Relaxed crystal structures

YScPt (Pnma), relaxed in r2SCAN:
{"group": "Pnma", "cell": {"a": 6.961, "b": 4.603, "c": 8.43}, "sites": [["Y", "4c", 0.0158, 0.25, 0.1756], ["Pt", "4c", 0.2573, 0.25, 0.9021], ["Sc", "4c", 0.1402, 0.25, 0.574]]}

YMnPt (Pnma), relaxed in r2SCAN:
{"group": "Pnma", "cell": {"a": 7.042, "b": 4.205, "c": 8.189}, "sites": [["Y", "4c", 0.0359, 0.25, 0.1808], ["Pt", "4c", 0.2622, 0.25, 0.8818], ["Mn", "4c", 0.136, 0.25, 0.5645]]}

YMnPt (Pnma), no spin, relaxed in r2SCAN:
{"group": "Pnma", "cell": {"a": 7.378, "b": 3.58, "c": 8.509}, "sites": [["Y", "4c", 0.0695, 0.25, 0.1781], ["Pt", "4c", 0.2302, 0.25, 0.8736], ["Mn", "4c", 0.0683, 0.25, 0.534]]}

YMnPt (P-62m), relaxed in r2SCAN:
{"group": "P-62m", "cell": {"a": 7.151, "c": 4.118}, "sites": [["Y", "3g", 0.5881, 0, 0.5], ["Mn", "3f", 0.2421, 0, 0], ["Pt", "2c", "1/3", "2/3", 0], ["Pt", "1b", 0, 0, 0.5]]}

YMnPt (P63/mmc), relaxed in r2SCAN:
{"group": "P6_3/mmc", "cell": {"a": 4.381, "c": 7.407}, "sites": [["Y", "2a", 0, 0, 0], ["Mn", "2c", "1/3", "2/3", 0.25], ["Pt", "2d", "1/3", "2/3", 0.75]]}

YMnPt (P4/nmm), relaxed in r2SCAN:
{"group": "P4/nmm", "origin": 2, "cell": {"a": 4.021, "c": 7.503}, "sites": [["Mn", "2a", 0.75, 0.25, 0], ["Pt", "2c", 0.25, 0.25, 0.2477], ["Y", "2c", 0.25, 0.25, 0.654]]}

YMnPt (Imma), relaxed in r2SCAN:
{"group": "Imma", "cell": {"a": 5.65, "b": 5.176, "c": 7.669}, "sites": [["Mn", "4a", 0, 0, 0], ["Pt", "4c", 0.25, 0.25, 0.25], ["Y", "4e", 0, 0.25, 0.6266]]}
